Crystal record: AsSAt (P21/m)

This crystal was built from BiSAt (P21/m; itself a constructed crystal) by replacing Bi by As.

How was it computed?
r2SCAN: meta-GGA DFT (our DFT code), gave the structure
HSE06: hybrid DFT (VASP), relaxed for itself
PBEsol: plane-wave DFT (our DFT code), relaxed for itself

Computing times, on virtual CPUs of a shared AMD EPYC server
Method | k-points | One run
r2SCAN (our DFT code) | 4×7×4 | 67 s on 1 CPU
PBEsol (our DFT code) | 4×7×4 | 52 s on 1 CPU
HSE03 (VASP) | 3×4×3 | not given
HSE06 (VASP) | 3×4×3 | not given
One run is the wall time to compute the 6-atom cell from scratch, at fixed geometry with those k-points, plus any analysis of its bands, orbitals and charges, which differs between methods. Semilocal runs correct the energies, forces and stresses of HSE03 (VASP) and HSE06 (VASP) for a coarse k-mesh, and a single run's time leaves them out.

The formation energy's elemental references include the S8 molecule. Spin-orbit coupling splits the 6p bands of At by 2 eV or more, so the gaps, masses and densities of states of a method without it are rough. The HSE06 k-mesh is coarse, which can put its gap about 0.05 eV off.

What does the calculation predict?
Property | Method and value
Band gap (eV) | r2SCAN gives 1.24, HSE06 gives 1.66, PBEsol gives 0.87
Formation energy (eV/atom) | r2SCAN gives −0.260, HSE06 gives −0.271, PBEsol gives −0.240
Volume per atom (Å³) | r2SCAN gives 32.66, HSE06 gives 33.60, PBEsol gives 29.91
Bulk modulus (GPa) | PBEsol gives 16
Harmonic-mean electron mass (m_e) | HSE06 gives 0.206, PBEsol gives 0.152

In r2SCAN the gap is indirect; the valence edge is mainly At p and S p; the conduction edge is mainly As p and At p. r2SCAN+D3(BJ)+SOC in our DFT code has no result, as it relaxes the crystal to another structure.

What is known of its stability?
At 0 K, r2SCAN finds it unstable, with imaginary vibration at the zone centre (down to 63i cm⁻¹), though PBEsol finds no imaginary vibration at the zone centre.

Where are the atoms?
The crystal is monoclinic, P21/m (No. 11), with a = 6.818 Å, b = 3.944 Å, c = 7.302 Å, β = 93.5°. Its sites are S 2e (0.092, 1/4, 0.177); As 2e (0.794, 1/4, 0.016); At 2e (0.371, 1/4, 0.720).